Relaxed crystal structures

Mg5In2 (Ibam), relaxed in r2SCAN+rVV10:
{"group": "Ibam", "cell": {"a": 7.279, "b": 14.071, "c": 6.201}, "sites": [["Mg", "4a", 0, 0, 0.25], ["Mg", "8g", 0, 0.2329, 0.25], ["Mg", "8j", 0.1644, 0.4117, 0], ["In", "8j", 0.2326, 0.6219, 0]]}

MgIn8 (I4/mmm), relaxed in r2SCAN+rVV10:
{"group": "I4/mmm", "cell": {"a": 9.828, "c": 4.632}, "sites": [["Mg", "2a", 0, 0, 0], ["In", "8h", 0.3358, 0.3358, 0], ["In", "8i", 0.3308, 0, 0]]}

MgIn8 (I4/mmm), relaxed in LDA:
{"group": "I4/mmm", "cell": {"a": 9.675, "c": 4.594}, "sites": [["Mg", "2a", 0, 0, 0], ["In", "8h", 0.3355, 0.3355, 0], ["In", "8i", 0.3309, 0, 0]]}

MgIn8 (Immm), relaxed in r2SCAN+rVV10:
{"group": "Immm", "cell": {"a": 3.303, "b": 9.79, "c": 13.861}, "sites": [["Mg", "2a", 0, 0, 0], ["In", "4g", 0, 0.3331, 0], ["In", "4i", 0, 0, 0.3325], ["In", "8l", 0, 0.3349, 0.3361]]}

MgIn5 (I4/mcm), relaxed in r2SCAN+rVV10:
{"group": "I4/mcm", "cell": {"a": 7.21, "c": 11.816}, "sites": [["Mg", "4a", 0, 0, 0.25], ["In", "4c", 0, 0, 0], ["In", "16l", 0.1491, 0.6491, 0.136]]}

MgIn9 (R-3m), relaxed in r2SCAN+rVV10:
{"group": "R-3m", "cell": {"a": 3.328, "c": 78.711}, "sites": [["Mg", "3a", 0, 0, 0], ["In", "6c", 0, 0, 0.0983], ["In", "6c", 0, 0, 0.2006], ["In", "6c", 0, 0, 0.3023], ["In", "6c", 0, 0, 0.3975], ["In", "3b", 0, 0, 0.5]]}

MgIn9 (P4/mmm), relaxed in r2SCAN+rVV10:
{"group": "P4/mmm", "cell": {"a": 3.231, "c": 24.018}, "sites": [["Mg", "1a", 0, 0, 0], ["In", "2h", 0.5, 0.5, 0.0897], ["In", "2g", 0, 0, 0.1918], ["In", "2h", 0.5, 0.5, 0.2958], ["In", "2g", 0, 0, 0.3978], ["In", "1d", 0.5, 0.5, 0.5]]}

MgIn4 (I4/mmm), relaxed in r2SCAN+rVV10:
{"group": "I4/mmm", "cell": {"a": 3.282, "c": 22.606}, "sites": [["Mg", "2a", 0, 0, 0], ["In", "4e", 0, 0, 0.4073], ["In", "4e", 0, 0, 0.1968]]}

MgIn9 (P2/m), relaxed in r2SCAN+rVV10:
{"group": "P2/m", "cell": {"a": 3.113, "b": 3.332, "c": 24.46, "beta": 88.23}, "sites": [["Mg", "1a", 0, 0, 0], ["In", "2n", 0.4788, 0.5, 0.0867], ["In", "2m", 0.4522, 0, 0.1936], ["In", "2n", 0.9281, 0.5, 0.2902], ["In", "2m", -0.0616, 0, 0.3993], ["In", "1h", 0.5, 0.5, 0.5]]}

MgIn9 (P-6m2), relaxed in r2SCAN+rVV10:
{"group": "P-6m2", "cell": {"a": 3.313, "c": 26.627}, "sites": [["Mg", "1a", 0, 0, 0], ["In", "2h", "1/3", "2/3", 0.0927], ["In", "2g", 0, 0, 0.1927], ["In", "2h", "1/3", "2/3", 0.296], ["In", "2g", 0, 0, 0.3983], ["In", "1d", "1/3", "2/3", 0.5]]}
